Relaxed structures from a DFT study of Br on O's site at the prismatic stacking fault on (11-20) in ZnO (P63mc)

They can include metastable forms and reference structures, such as a clean host or a free molecule. Learned potentials proposed many of the starting structures, and made any amorphous part.

A guest at one site (BrO119Zn120, charge +1), relaxed in r2SCAN:
240
Lattice="10.4233 0 0 0 11.2085 0 -2.6058 0 24.4823" pbc="T T T"
Zn 0.008 0.939 0.683
O 3.246 0.936 0.677
Zn 5.222 0.939 0.689
O 8.456 0.937 0.691
O 0.637 4.681 0.683
Zn 2.614 4.682 0.667
O 5.85 4.682 0.685
Zn 7.826 4.679 0.68
Zn 0.008 6.547 0.684
O 3.244 6.546 0.685
Zn 5.222 6.546 0.686
O 8.455 6.544 0.692
O 0.639 10.282 0.691
Zn 2.615 10.28 0.682
O 5.85 10.282 0.694
Zn 7.827 10.28 0.687
O 0.633 1.883 2.302
Zn 2.608 1.887 2.266
O 5.849 1.884 2.302
Zn 7.824 1.881 2.291
Zn 0.002 3.749 2.291
O 3.241 3.75 2.289
Zn 5.218 3.749 2.293
O 8.45 3.747 2.304
O 0.633 7.485 2.304
Zn 2.61 7.488 2.285
O 5.846 7.486 2.304
Zn 7.822 7.483 2.297
O 8.452 9.349 2.31
Zn 0.004 9.35 2.3
O 3.24 9.351 2.308
Zn 5.218 9.351 2.304
Zn -0.005 0.947 3.903
O 3.243 0.944 3.879
Zn 5.219 0.945 3.903
O 8.444 0.947 3.918
O 0.625 4.685 3.915
Zn 2.601 4.703 3.876
O 5.839 4.69 3.914
Zn 7.815 4.687 3.907
Zn -0.004 6.552 3.91
O 3.234 6.565 3.917
Zn 5.212 6.556 3.913
O 8.445 6.551 3.923
O 0.626 10.29 3.926
Zn 2.603 10.293 3.906
O 5.842 10.288 3.927
Zn 7.819 10.288 3.913
Zn 2.605 1.901 5.439
O 0.63 1.881 5.536
O 5.82 1.885 5.534
Zn 7.795 1.889 5.511
Zn -0.015 3.748 5.516
O 8.435 3.749 5.536
O 3.223 3.766 5.505
Zn 5.203 3.756 5.517
O 0.619 7.489 5.537
Zn 2.593 7.536 5.495
O 5.835 7.497 5.535
Zn 7.811 7.493 5.524
Zn -0.01 9.353 5.529
Zn 5.203 9.36 5.533
O 8.438 9.36 5.545
O 3.226 9.395 5.553
Zn 2.581 4.804 7.039
Zn -0.044 0.909 7.099
Zn 5.215 0.949 7.147
O 8.422 0.935 7.126
O 3.227 0.974 7.099
O 0.611 4.685 7.139
O 5.827 4.691 7.138
Zn 7.798 4.701 7.129
Zn -0.024 6.554 7.14
O 3.236 6.636 7.126
Zn 5.212 6.558 7.14
Zn 7.783 10.282 7.145
O 8.429 6.564 7.154
O 0.623 10.276 7.166
Zn 2.594 10.31 7.168
O 5.806 10.285 7.177
Zn 2.421 2.131 8.386
O 5.916 1.898 8.736
Zn 7.914 1.906 8.741
O 3.22 3.882 8.656
O 0.534 1.872 8.754
Zn 5.202 3.749 8.75
Zn -0.027 3.794 8.777
O 8.436 3.785 8.767
O 0.627 7.47 8.774
Zn 2.602 7.481 8.766
O 5.822 7.481 8.782
Zn 7.8 7.471 8.782
Zn -0.017 9.328 8.763
Zn 5.199 9.347 8.794
O 8.437 9.344 8.76
O 3.214 9.39 8.821
Zn 2.629 4.666 10.345
Zn 0.008 0.949 10.39
Zn 5.73 1 10.395
O 8.431 0.966 10.39
O 0.658 4.62 10.377
O 5.832 4.607 10.369
Zn 7.802 4.648 10.377
Zn 0.002 6.576 10.374
O 3.242 6.644 10.392
Zn 5.216 6.578 10.38
O 8.456 6.605 10.384
O 0.616 10.187 10.407
O 5.869 10.21 10.401
Zn 7.858 10.164 10.389
Zn 2.535 9.952 10.5
Br 3.283 1.589 10.618
Zn 0.01 4.631 12.249
O 3.238 4.617 12.237
Zn 5.208 4.632 12.249
O 8.461 4.594 12.237
O 0.629 6.603 12.246
O 5.859 6.586 12.243
O 0.508 0.908 12.324
O 5.955 0.937 12.317
Zn 7.936 0.907 12.332
Zn 2.596 6.546 12.269
Zn 7.83 6.56 12.261
Zn -0.053 10.142 12.28
O 8.427 10.141 12.257
O 3.217 10.154 12.282
Zn 5.226 10.243 12.273
Zn 2.38 0.692 12.719
O 0.636 3.734 13.842
Zn 2.617 3.7 13.832
O 5.817 3.725 13.841
Zn 7.793 3.728 13.839
Zn -0.039 1.901 13.929
Zn 5.213 1.853 13.865
O 8.43 1.863 13.912
Zn -0.02 7.445 13.867
O 3.236 7.407 13.873
Zn 5.212 7.442 13.854
O 8.432 7.44 13.868
Zn 2.597 9.231 13.939
O 0.63 9.317 13.877
O 5.798 9.327 13.867
Zn 7.772 9.29 13.885
O 3.233 1.823 13.985
O 0.624 0.918 15.499
O 5.819 0.922 15.494
Zn 7.789 0.905 15.52
O 3.225 4.624 15.468
O 8.44 4.641 15.463
Zn -0.008 4.659 15.478
Zn 5.199 4.655 15.481
O 0.621 6.523 15.478
Zn 2.595 6.48 15.504
O 5.831 6.52 15.476
Zn 7.805 6.501 15.495
O 3.216 10.246 15.491
Zn -0.023 10.266 15.497
Zn 5.196 10.268 15.503
O 8.427 10.25 15.47
Zn 2.596 0.903 15.624
Zn -0.01 1.86 17.124
Zn 5.219 1.864 17.123
O 8.441 1.852 17.106
O 0.624 3.722 17.084
Zn 2.602 3.725 17.108
O 5.842 3.728 17.087
Zn 7.819 3.722 17.095
O 3.231 7.449 17.089
Zn -0.006 7.457 17.1
Zn 5.209 7.456 17.098
O 8.442 7.455 17.087
O 0.621 9.326 17.094
Zn 2.596 9.308 17.126
O 5.835 9.324 17.096
Zn 7.812 9.319 17.106
O 3.244 1.867 17.168
O 0.63 0.918 18.721
O 5.846 0.918 18.724
Zn 7.821 0.919 18.732
O -1.973 4.661 18.702
Zn 0.004 4.662 18.709
O 3.239 4.664 18.71
Zn 5.216 4.662 18.712
O 0.632 6.527 18.707
Zn 2.609 6.527 18.723
O 5.844 6.528 18.709
Zn 7.82 6.526 18.716
O -1.976 10.261 18.707
Zn 0 10.261 18.72
O 3.237 10.26 18.716
Zn 5.215 10.263 18.721
Zn 2.605 0.914 18.769
O -1.969 1.866 20.33
Zn 0.006 1.865 20.335
Zn 5.222 1.864 20.338
O 0.638 3.729 20.319
Zn 2.615 3.732 20.332
O 5.849 3.73 20.323
Zn 7.825 3.732 20.325
O -1.97 7.466 20.321
Zn 0.006 7.465 20.326
O 3.243 7.467 20.325
Zn 5.22 7.465 20.328
O 0.636 9.33 20.328
Zn 2.613 9.329 20.342
O 5.848 9.331 20.33
Zn 7.824 9.331 20.333
O 3.247 1.869 20.352
O 0.64 0.927 21.941
O 5.852 0.928 21.948
Zn 7.828 0.93 21.947
O -1.966 4.671 21.935
Zn 0.01 4.67 21.933
O 3.246 4.673 21.94
Zn 5.223 4.669 21.939
O 0.64 6.535 21.939
Zn 2.617 6.536 21.945
O 5.851 6.535 21.942
Zn 7.828 6.536 21.942
O -1.967 10.273 21.94
Zn 0.01 10.271 21.942
O 3.246 10.274 21.946
Zn 5.223 10.272 21.945
Zn 2.615 0.929 21.962
Zn 0.009 1.873 23.546
O 0.64 3.737 23.548
Zn 0.01 7.476 23.548
O -1.966 1.874 23.556
O 3.248 1.876 23.564
Zn 5.224 1.872 23.556
Zn 2.618 3.74 23.554
O 5.852 3.738 23.556
Zn 7.828 3.74 23.55
O -1.966 7.477 23.553
O 3.246 7.477 23.555
Zn 5.223 7.475 23.553
O 0.64 9.34 23.558
Zn 2.617 9.341 23.562
O 5.852 9.34 23.561
Zn 7.828 9.342 23.557

A guest at one site (BrO119Zn120, charge +1), relaxed in r2SCAN:
240
Lattice="10.4233 0 0 0 11.2085 0 -2.6058 0 24.4823" pbc="T T T"
Zn 2.612 4.677 0.639
Zn 0.009 0.932 0.672
O 3.247 0.927 0.673
Zn 5.223 0.932 0.676
O 8.457 0.931 0.683
O 0.638 4.676 0.678
O 5.853 4.676 0.68
Zn 7.828 4.675 0.668
Zn 0.008 6.541 0.675
O 3.245 6.538 0.675
Zn 5.222 6.54 0.678
O 8.456 6.539 0.689
O 0.639 10.276 0.688
Zn 2.615 10.274 0.666
O 5.852 10.276 0.69
Zn 7.827 10.275 0.68
O 3.247 3.72 2.243
O 0.629 1.869 2.299
Zn 2.605 1.862 2.271
O 5.846 1.864 2.303
Zn 7.822 1.866 2.286
Zn -0.004 3.732 2.272
Zn 5.222 3.728 2.275
O 8.447 3.734 2.291
O 0.63 7.471 2.304
Zn 2.605 7.48 2.269
O 5.843 7.474 2.303
Zn 7.819 7.474 2.292
Zn 0.001 9.338 2.289
O 3.239 9.34 2.291
Zn 5.216 9.341 2.293
O 8.45 9.338 2.304
Zn 2.6 4.667 3.802
Zn -0.008 0.927 3.896
O 3.229 0.943 3.903
Zn 5.204 0.931 3.904
O 8.441 0.934 3.915
O 0.627 4.666 3.905
O 5.823 4.665 3.907
Zn 7.796 4.673 3.882
Zn -0.013 6.532 3.902
O 3.225 6.529 3.893
Zn 5.205 6.534 3.899
O 8.436 6.533 3.922
O 0.622 10.27 3.92
Zn 2.597 10.293 3.878
O 5.839 10.277 3.918
Zn 7.815 10.276 3.904
O 0.625 1.854 5.533
Zn 2.6 1.859 5.516
O 5.799 1.861 5.549
Zn 7.774 1.856 5.512
Zn -0.044 3.696 5.469
O 3.217 3.739 5.453
Zn 5.205 3.736 5.52
O 8.421 3.717 5.5
O 0.618 7.462 5.534
Zn 2.591 7.521 5.455
O 5.818 7.461 5.531
Zn 7.791 7.48 5.516
Zn -0.022 9.33 5.517
Zn 5.216 9.335 5.52
O 8.429 9.341 5.534
O 3.239 9.35 5.489
Zn 2.403 4.888 6.757
Zn -0.043 0.881 7.093
O 3.214 0.862 7.113
O 8.422 0.915 7.12
O 0.515 4.673 7.118
O 5.903 4.675 7.111
Zn 7.892 4.71 7.087
Zn 5.2 6.518 7.138
O 3.211 6.599 7.107
Zn 2.59 10.19 7.114
Zn 7.789 10.256 7.149
Zn 5.2 0.902 7.154
Zn -0.051 6.583 7.157
O 8.414 6.585 7.166
O 0.616 10.24 7.157
O 5.816 10.243 7.163
Zn 2.427 1.402 8.785
O 0.534 1.807 8.77
O 5.91 1.792 8.773
Zn 7.903 1.801 8.779
Zn -0.019 3.712 8.77
Br 3.268 3.726 8.773
Zn 5.757 3.719 8.788
O 8.396 3.741 8.77
O 5.802 7.437 8.774
O 0.624 7.455 8.783
Zn 2.598 7.46 8.78
Zn 7.777 7.49 8.801
Zn -0.014 9.33 8.794
O 3.22 9.328 8.772
Zn 5.199 9.318 8.792
O 8.435 9.35 8.779
Zn -0.015 0.931 10.424
O 3.264 0.872 10.394
Zn 5.238 0.927 10.37
O 8.457 0.968 10.41
O 0.507 4.626 10.406
O 5.949 4.655 10.429
Zn 7.939 4.677 10.422
Zn -0.018 6.65 10.418
Zn 5.206 6.581 10.401
O 3.222 6.674 10.446
O 8.452 6.656 10.415
Zn 2.625 10.101 10.444
O 0.652 10.18 10.402
O 5.857 10.173 10.398
Zn 7.826 10.207 10.403
Zn 2.388 4.836 10.685
O 5.847 0.982 12.243
Zn 2.63 0.913 12.277
Zn 7.815 0.949 12.283
O 0.663 0.976 12.259
Zn -0.027 4.701 12.345
Zn 5.251 4.67 12.287
O 8.451 4.669 12.305
O 0.684 6.626 12.259
O 5.83 6.642 12.268
Zn 7.793 6.62 12.287
Zn 0.013 10.224 12.284
O 3.262 10.161 12.287
Zn 5.235 10.221 12.278
O 8.469 10.203 12.263
O 3.279 4.716 12.369
Zn 2.666 6.73 12.354
Zn 0.008 1.881 13.848
O 3.236 1.861 13.844
Zn 5.214 1.879 13.846
O 8.455 1.865 13.852
O 0.641 3.749 13.87
Zn 2.616 3.73 13.902
O 5.841 3.747 13.868
Zn 7.813 3.725 13.878
Zn 0.004 7.491 13.878
Zn 5.235 7.507 13.903
O 8.457 7.476 13.879
Zn 7.832 9.344 13.882
O 0.634 9.354 13.883
Zn 2.604 9.369 13.93
O 5.861 9.369 13.885
O 3.263 7.519 13.963
Zn 7.822 0.939 15.488
O 0.635 0.956 15.47
Zn 2.609 0.954 15.494
O 5.849 0.962 15.469
Zn 0.004 4.679 15.503
O 3.244 4.668 15.509
Zn 5.217 4.684 15.498
O 8.455 4.664 15.484
O 0.634 6.544 15.481
Zn 2.607 6.523 15.536
O 5.857 6.544 15.494
Zn 7.83 6.528 15.501
Zn 0.003 10.303 15.504
O 3.249 10.306 15.515
Zn 5.223 10.307 15.505
O 8.455 10.286 15.488
Zn 0.011 1.877 17.099
O 3.25 1.878 17.098
Zn 5.226 1.881 17.099
O 8.459 1.874 17.091
O 0.642 3.741 17.099
Zn 2.617 3.739 17.127
O 5.855 3.745 17.098
Zn 7.829 3.738 17.108
Zn 0.014 7.485 17.104
O 3.251 7.485 17.118
Zn 5.227 7.485 17.111
O 8.462 7.48 17.097
O 0.645 9.349 17.093
Zn 2.621 9.348 17.12
Zn 7.83 9.344 17.105
O 5.855 9.35 17.098
O 0.647 0.938 18.703
Zn 2.623 0.939 18.716
O 5.858 0.94 18.706
Zn 7.834 0.938 18.711
O -1.96 4.679 18.711
Zn 0.015 4.68 18.715
O 3.255 4.682 18.724
Zn 5.23 4.68 18.717
O 0.646 6.544 18.709
Zn 2.623 6.545 18.732
O 5.86 6.545 18.716
Zn 7.835 6.545 18.717
O -1.959 10.282 18.712
Zn 0.017 10.282 18.715
O 3.255 10.285 18.723
Zn 5.23 10.283 18.719
O -1.957 1.875 20.322
Zn 0.019 1.872 20.319
O 3.255 1.875 20.326
Zn 5.231 1.873 20.323
O 0.649 3.736 20.317
Zn 2.625 3.739 20.332
O 5.86 3.738 20.324
Zn 7.835 3.739 20.324
O -1.957 7.481 20.327
Zn 0.018 7.48 20.324
O 3.256 7.483 20.337
Zn 5.231 7.48 20.331
O 0.649 9.343 20.322
Zn 2.625 9.346 20.334
O 5.861 9.345 20.327
Zn 7.837 9.346 20.327
O 0.649 0.934 21.931
Zn 2.625 0.938 21.937
O 5.86 0.936 21.937
Zn 7.836 0.937 21.933
O -1.959 4.677 21.936
Zn 0.016 4.675 21.923
O 3.255 4.678 21.941
Zn 5.231 4.675 21.934
O 0.648 6.539 21.934
Zn 2.624 6.541 21.943
O 5.86 6.54 21.943
Zn 7.835 6.542 21.937
O -1.958 10.281 21.941
Zn 0.018 10.279 21.933
O 3.255 10.283 21.946
Zn 5.231 10.28 21.939
Zn 0.016 1.868 23.539
Zn 5.227 1.87 23.546
O 0.647 3.731 23.531
Zn 2.623 3.736 23.544
O 5.857 3.734 23.549
Zn 7.831 3.736 23.54
Zn 0.014 7.477 23.538
O 0.646 9.339 23.546
Zn 7.832 9.343 23.547
O -1.961 1.872 23.552
O 3.251 1.872 23.556
O -1.961 7.478 23.554
O 3.251 7.479 23.558
Zn 5.227 7.477 23.55
Zn 2.622 9.343 23.551
O 5.857 9.341 23.555

A guest at one site (BrO119Zn120, charge +1), relaxed in r2SCAN:
240
Lattice="10.4233 0 0 0 11.2085 0 -2.6058 0 24.4823" pbc="T T T"
Zn 0.015 0.933 0.704
O 3.254 0.929 0.717
Zn 5.23 0.934 0.708
O 8.463 0.932 0.699
O 0.646 4.676 0.695
Zn 2.622 4.675 0.713
O 5.857 4.675 0.7
Zn 7.833 4.673 0.702
Zn 0.015 6.54 0.698
O 3.253 6.537 0.702
Zn 5.229 6.54 0.701
O 8.463 6.538 0.694
O 0.647 10.278 0.693
Zn 2.623 10.275 0.709
O 5.858 10.277 0.696
Zn 7.833 10.275 0.701
O 0.648 1.873 2.308
Zn 2.624 1.871 2.327
O 5.861 1.872 2.315
Zn 7.836 1.87 2.315
Zn 0.018 3.737 2.31
O 3.255 3.735 2.317
Zn 5.231 3.736 2.315
O 8.465 3.735 2.31
O 0.649 7.476 2.305
Zn 2.625 7.474 2.317
O 5.861 7.475 2.311
Zn 7.836 7.474 2.311
Zn 0.019 9.34 2.309
O 3.255 9.338 2.316
Zn 5.231 9.34 2.313
O 8.466 9.339 2.309
Zn 0.018 0.931 3.916
O 3.256 0.931 3.933
Zn 5.231 0.931 3.925
O 8.466 0.931 3.925
O 0.649 4.674 3.921
Zn 2.625 4.674 3.928
O 5.861 4.672 3.928
Zn 7.836 4.672 3.923
Zn 0.018 6.537 3.915
O 3.256 6.537 3.926
Zn 5.232 6.537 3.922
O 8.466 6.537 3.923
O 0.649 10.276 3.921
Zn 2.625 10.275 3.927
O 5.861 10.274 3.926
Zn 7.836 10.275 3.923
O 0.649 1.87 5.527
Zn 2.624 1.873 5.538
O 5.859 1.867 5.54
Zn 7.833 1.872 5.532
Zn 0.017 3.732 5.527
O 3.254 3.737 5.543
Zn 5.229 3.732 5.537
O 8.464 3.736 5.54
O 0.648 7.473 5.529
Zn 2.624 7.476 5.535
O 5.859 7.47 5.54
Zn 7.835 7.474 5.533
Zn 0.017 9.336 5.529
O 3.253 9.34 5.544
Zn 5.229 9.334 5.535
O 8.464 9.339 5.539
Zn 0.009 0.924 7.118
Zn 5.223 0.921 7.138
O 0.644 4.661 7.146
Zn 2.618 4.679 7.144
Zn 7.829 4.676 7.143
Zn 0.012 6.52 7.122
Zn 5.225 6.521 7.138
O 0.644 10.272 7.146
Zn 2.619 10.287 7.144
Zn 7.827 10.284 7.139
O 3.25 0.94 7.155
O 8.459 0.938 7.151
O 5.856 4.659 7.159
O 3.252 6.541 7.151
O 8.462 6.538 7.15
O 5.854 10.267 7.155
O 0.65 1.862 8.735
O 0.656 7.47 8.73
Zn 0.014 9.325 8.748
Zn 2.624 1.879 8.768
O 5.857 1.857 8.762
Zn 7.829 1.876 8.763
Zn 0.014 3.725 8.759
O 3.255 3.743 8.767
Zn 5.229 3.724 8.774
O 8.463 3.74 8.767
Zn 2.63 7.483 8.762
O 5.86 7.461 8.757
Zn 7.831 7.476 8.76
Zn 5.225 9.324 8.763
O 8.464 9.341 8.758
O 3.252 9.35 8.766
Zn 0.02 0.917 10.278
Zn 5.229 0.945 10.332
O 0.664 4.634 10.343
Zn 2.633 4.65 10.346
Zn 0.022 6.596 10.31
Zn 5.246 6.573 10.348
Zn 7.84 10.22 10.348
O 3.263 0.981 10.366
O 8.477 0.974 10.357
O 5.876 4.609 10.376
Zn 7.844 4.638 10.353
O 3.279 6.605 10.365
O 8.478 6.6 10.37
O 0.658 10.186 10.367
Zn 2.627 10.235 10.356
O 5.87 10.196 10.374
Zn 7.797 0.937 12.198
O 0.661 1.009 12.152
Zn 2.639 0.981 12.231
O 5.848 0.971 12.215
O 3.246 4.62 12.231
O 8.486 4.61 12.234
Zn 0.027 4.73 12.192
Zn 5.211 4.651 12.224
O 0.672 6.646 12.182
Zn 2.642 6.593 12.22
O 5.864 6.604 12.232
Zn 7.827 6.577 12.224
Zn 0.029 10.23 12.226
O 3.229 10.221 12.25
Zn 5.197 10.226 12.222
O 8.484 10.213 12.234
Zn -0.196 2.127 13.402
O 3.309 1.888 13.806
Zn 5.297 1.914 13.786
O 8.35 1.886 13.811
Zn 2.608 3.732 13.821
O 0.622 3.825 13.806
Zn 7.78 3.796 13.834
Zn -0.003 7.413 13.8
O 8.446 7.447 13.845
Zn 5.196 7.461 13.828
O 0.624 9.294 13.822
Zn 2.61 9.323 13.843
O 5.829 9.33 13.816
Zn 7.786 9.301 13.777
O 5.822 3.793 13.852
O 3.223 7.451 13.853
Zn 3.131 0.924 15.474
O 5.798 0.947 15.47
Zn 7.807 0.93 15.47
Br 0.636 0.972 15.451
O 3.189 4.647 15.471
Zn -0.012 4.673 15.48
Zn 5.163 4.699 15.475
O 8.438 4.666 15.471
O 0.604 6.544 15.467
Zn 2.583 6.523 15.471
Zn 7.795 6.536 15.471
O 5.821 6.554 15.469
Zn -0.188 9.862 15.473
O 3.306 10.212 15.469
Zn 5.3 10.222 15.47
O 8.335 10.227 15.465
O 3.302 1.89 17.135
O 8.337 1.886 17.125
Zn 2.597 3.734 17.111
O 0.608 3.811 17.145
O 5.813 3.785 17.091
Zn 7.773 3.796 17.099
Zn -0.012 7.4 17.131
O 3.21 7.455 17.086
Zn 5.185 7.458 17.1
O 8.435 7.455 17.092
O 0.612 9.283 17.12
Zn 2.601 9.327 17.086
O 5.818 9.326 17.122
Zn 7.778 9.308 17.145
Zn 5.296 1.905 17.15
Zn -0.193 2.091 17.485
Zn 2.603 0.945 18.726
O 5.819 0.92 18.747
O -1.985 4.674 18.723
O 3.215 4.67 18.723
Zn 5.188 4.684 18.739
Zn 2.612 6.544 18.731
O 5.826 6.545 18.717
Zn 7.798 6.542 18.732
O -1.975 10.271 18.712
Zn 0.001 10.275 18.726
O 3.196 10.278 18.698
Zn 5.172 10.268 18.732
O 0.616 0.946 18.796
Zn 7.778 0.904 18.773
Zn -0.011 4.73 18.797
O 0.635 6.562 18.758
O -1.977 1.871 20.341
O 3.22 1.87 20.342
O 5.833 3.736 20.33
Zn 7.807 3.737 20.349
O -1.982 7.478 20.33
O 3.236 7.483 20.334
Zn 5.211 7.481 20.347
Zn 2.601 9.346 20.343
O 5.837 9.347 20.33
Zn 7.813 9.343 20.348
O 0.626 9.358 20.34
Zn -0.003 1.873 20.445
Zn 5.194 1.875 20.364
O 0.622 3.735 20.357
Zn 2.602 3.739 20.353
Zn -0.006 7.5 20.371
O -1.974 4.675 21.948
O 5.846 6.539 21.946
O -1.974 10.281 21.947
O 3.242 10.276 21.946
O 0.643 0.923 22.005
Zn 2.619 0.931 21.974
O 5.843 0.935 21.956
Zn 7.816 0.935 21.973
Zn 0.002 4.683 21.982
O 3.239 4.677 21.952
Zn 5.215 4.675 21.96
O 0.635 6.544 21.957
Zn 2.613 6.544 21.958
Zn 7.821 6.541 21.958
Zn 0.002 10.273 21.975
Zn 5.218 10.276 21.961
O -1.966 1.876 23.568
Zn 0.009 1.877 23.611
O 3.249 1.875 23.573
Zn 5.223 1.874 23.581
O 0.641 3.738 23.575
Zn 2.618 3.74 23.576
O 5.851 3.738 23.562
Zn 7.826 3.741 23.573
O -1.965 7.477 23.56
Zn 0.011 7.474 23.583
O 3.247 7.476 23.564
Zn 5.223 7.474 23.571
O 0.642 9.337 23.572
Zn 2.619 9.341 23.572
O 5.853 9.339 23.563
Zn 7.828 9.341 23.572

A guest at one site (BrO119Zn120, charge +1), relaxed in r2SCAN:
240
Lattice="10.4233 0 0 0 11.2085 0 -2.6058 0 24.4823" pbc="T T T"
Zn 2.602 4.671 0.569
Zn 2.599 10.298 0.642
Zn -0.005 0.933 0.664
O 3.231 0.948 0.672
Zn 5.206 0.936 0.672
O 8.443 0.937 0.683
O 0.629 4.67 0.673
O 5.826 4.67 0.675
Zn 7.799 4.674 0.651
Zn -0.011 6.536 0.664
O 3.227 6.533 0.657
Zn 5.208 6.538 0.663
O 8.439 6.535 0.684
O 0.624 10.277 0.682
O 5.842 10.283 0.681
Zn 7.817 10.279 0.667
Zn -0.04 3.703 2.24
O 3.22 3.743 2.218
Zn 2.594 7.525 2.22
O 0.629 1.861 2.301
Zn 2.605 1.862 2.287
O 5.801 1.868 2.317
Zn 7.776 1.857 2.282
Zn 5.208 3.744 2.29
O 8.424 3.717 2.268
O 0.62 7.471 2.292
O 5.82 7.468 2.294
Zn 7.793 7.48 2.276
Zn -0.02 9.339 2.28
Zn 5.218 9.342 2.283
O 8.431 9.341 2.296
O 3.241 9.356 2.253
Zn 2.41 4.887 3.528
Zn -0.041 0.897 3.866
O 3.216 0.865 3.889
Zn 5.205 0.916 3.928
O 8.422 0.912 3.89
O 0.517 4.683 3.889
O 5.908 4.689 3.879
Zn 7.902 4.701 3.865
Zn 5.202 6.532 3.905
Zn -0.045 6.595 3.917
O 3.212 6.604 3.872
O 8.419 6.581 3.924
Zn 2.592 10.191 3.882
O 0.616 10.252 3.92
O 5.816 10.253 3.927
Zn 7.791 10.251 3.914
Zn 2.415 1.43 5.543
O 0.517 1.817 5.547
O 5.908 1.804 5.547
Zn 7.903 1.801 5.545
Zn -0.013 3.73 5.547
Zn 5.746 3.728 5.546
O 8.398 3.738 5.548
O 5.792 7.445 5.548
O 0.62 7.465 5.546
Zn 2.596 7.458 5.546
Zn 7.768 7.487 5.545
Zn -0.022 9.336 5.544
O 3.209 9.332 5.545
Zn 5.19 9.325 5.545
O 8.425 9.346 5.546
Br 3.246 3.75 5.554
Zn -0.043 0.884 7.218
O 3.218 0.866 7.196
Zn 5.205 0.905 7.158
O 8.423 0.916 7.2
O 0.516 4.679 7.206
O 5.91 4.685 7.213
Zn 7.902 4.712 7.224
Zn 5.201 6.524 7.185
Zn -0.047 6.589 7.17
O 3.215 6.615 7.222
O 8.419 6.59 7.169
O 0.618 10.242 7.171
Zn 2.592 10.194 7.204
O 5.817 10.244 7.165
Zn 7.79 10.258 7.174
Zn 2.403 4.907 7.57
O 0.641 1.85 8.781
Zn 2.614 1.865 8.803
O 5.813 1.86 8.768
Zn 7.786 1.862 8.816
Zn 5.219 3.735 8.809
O 8.434 3.724 8.818
O 0.635 7.461 8.796
O 5.832 7.46 8.798
Zn 7.803 7.488 8.828
Zn -0.01 9.329 8.821
Zn 5.229 9.335 8.821
O 8.443 9.349 8.792
O 3.254 9.364 8.834
Zn -0.034 3.691 8.861
O 3.232 3.747 8.862
Zn 2.606 7.533 8.89
Zn 0.024 0.971 10.401
O 3.266 1.016 10.405
Zn 5.233 0.979 10.398
O 8.48 1.001 10.395
O 0.669 4.601 10.406
O 5.859 4.604 10.408
Zn 7.824 4.629 10.418
Zn 0.022 6.564 10.401
O 3.262 6.572 10.417
Zn 5.232 6.568 10.407
O 8.478 6.585 10.391
O 0.66 10.22 10.393
O 5.879 10.232 10.396
Zn 7.846 10.248 10.401
Zn 2.627 10.271 10.42
Zn 2.636 4.592 10.502
O 0.671 1.001 12.255
Zn 2.64 0.985 12.286
O 5.882 1.009 12.254
Zn 7.85 0.974 12.274
Zn 0.026 4.645 12.288
O 3.289 4.627 12.321
Zn 5.258 4.647 12.296
O 8.484 4.615 12.267
O 0.668 6.598 12.258
Zn 2.637 6.585 12.296
O 5.885 6.604 12.26
Zn 7.854 6.578 12.274
Zn 0.033 10.25 12.275
O 3.28 10.235 12.269
O 8.489 10.223 12.257
Zn 5.25 10.256 12.275
Zn 0.02 1.88 13.857
O 3.261 1.866 13.877
Zn 5.236 1.884 13.86
O 8.471 1.863 13.865
O 0.651 3.745 13.869
Zn 2.623 3.725 13.898
O 5.87 3.746 13.879
Zn 7.842 3.727 13.867
Zn 0.021 7.491 13.856
O 3.262 7.481 13.875
Zn 5.236 7.493 13.858
O 8.471 7.472 13.862
Zn 2.629 9.344 13.862
Zn 7.84 9.337 13.855
O 0.655 9.354 13.861
O 5.866 9.358 13.862
O 0.648 0.943 15.471
Zn 2.622 0.925 15.492
O 5.86 0.944 15.475
Zn 7.833 0.926 15.483
Zn 0.015 4.69 15.485
O 3.256 4.677 15.495
Zn 5.229 4.69 15.491
O 8.466 4.672 15.478
Zn 2.623 6.537 15.489
Zn 7.833 6.534 15.481
O 0.649 6.55 15.469
O 5.86 6.553 15.473
Zn 0.016 10.29 15.48
O 3.255 10.275 15.48
Zn 5.229 10.29 15.483
O 8.466 10.272 15.473
Zn 0.019 1.875 17.086
O 3.256 1.872 17.093
Zn 5.232 1.876 17.091
O 8.466 1.871 17.087
O 0.65 3.739 17.082
Zn 2.625 3.736 17.102
O 5.862 3.741 17.092
Zn 7.836 3.736 17.09
Zn 0.019 7.482 17.085
O 3.256 7.479 17.093
Zn 5.232 7.482 17.091
O 8.466 7.477 17.086
O 0.649 9.346 17.083
Zn 2.625 9.342 17.094
O 5.861 9.347 17.088
Zn 7.837 9.341 17.089
O 0.649 0.935 18.697
Zn 2.625 0.936 18.705
O 5.861 0.937 18.704
Zn 7.836 0.936 18.7
O -1.958 4.677 18.702
Zn 0.017 4.678 18.689
O 3.256 4.678 18.709
Zn 5.231 4.677 18.703
O 0.649 6.541 18.696
Zn 2.625 6.541 18.703
O 5.86 6.542 18.704
Zn 7.836 6.542 18.699
O -1.958 10.279 18.702
Zn 0.018 10.28 18.696
O 3.255 10.28 18.706
Zn 5.231 10.28 18.702
O -1.96 1.873 20.318
Zn 0.017 1.87 20.306
O 3.252 1.872 20.322
Zn 5.228 1.871 20.313
O 0.648 3.733 20.297
Zn 2.624 3.737 20.312
O 5.858 3.736 20.316
Zn 7.833 3.737 20.307
O -1.96 7.479 20.316
Zn 0.015 7.479 20.301
O 3.252 7.479 20.319
Zn 5.228 7.478 20.312
O 0.647 9.341 20.31
Zn 2.623 9.344 20.314
O 5.858 9.343 20.318
Zn 7.833 9.344 20.311
O 0.642 0.93 21.923
Zn 2.619 0.934 21.927
O 5.853 0.933 21.933
Zn 7.828 0.934 21.922
O -1.967 4.678 21.927
Zn 0.008 4.679 21.887
O 3.249 4.678 21.929
Zn 5.224 4.676 21.917
O 0.641 6.541 21.921
Zn 2.618 6.542 21.923
O 5.852 6.541 21.934
Zn 7.827 6.543 21.921
O -1.965 10.278 21.933
Zn 0.011 10.276 21.913
O 3.248 10.278 21.934
Zn 5.223 10.276 21.925
O -1.974 1.872 23.548
Zn 0.002 1.865 23.521
Zn 5.218 1.868 23.536
O 0.643 3.724 23.491
Zn 2.618 3.732 23.525
O 5.843 3.736 23.541
Zn 7.816 3.736 23.522
O -1.974 7.475 23.548
Zn 0.002 7.483 23.515
O 3.239 7.478 23.548
Zn 5.215 7.476 23.537
O 0.635 9.344 23.537
Zn 2.612 9.344 23.539
O 5.846 9.34 23.549
Zn 7.821 9.341 23.535
O 3.242 1.868 23.552
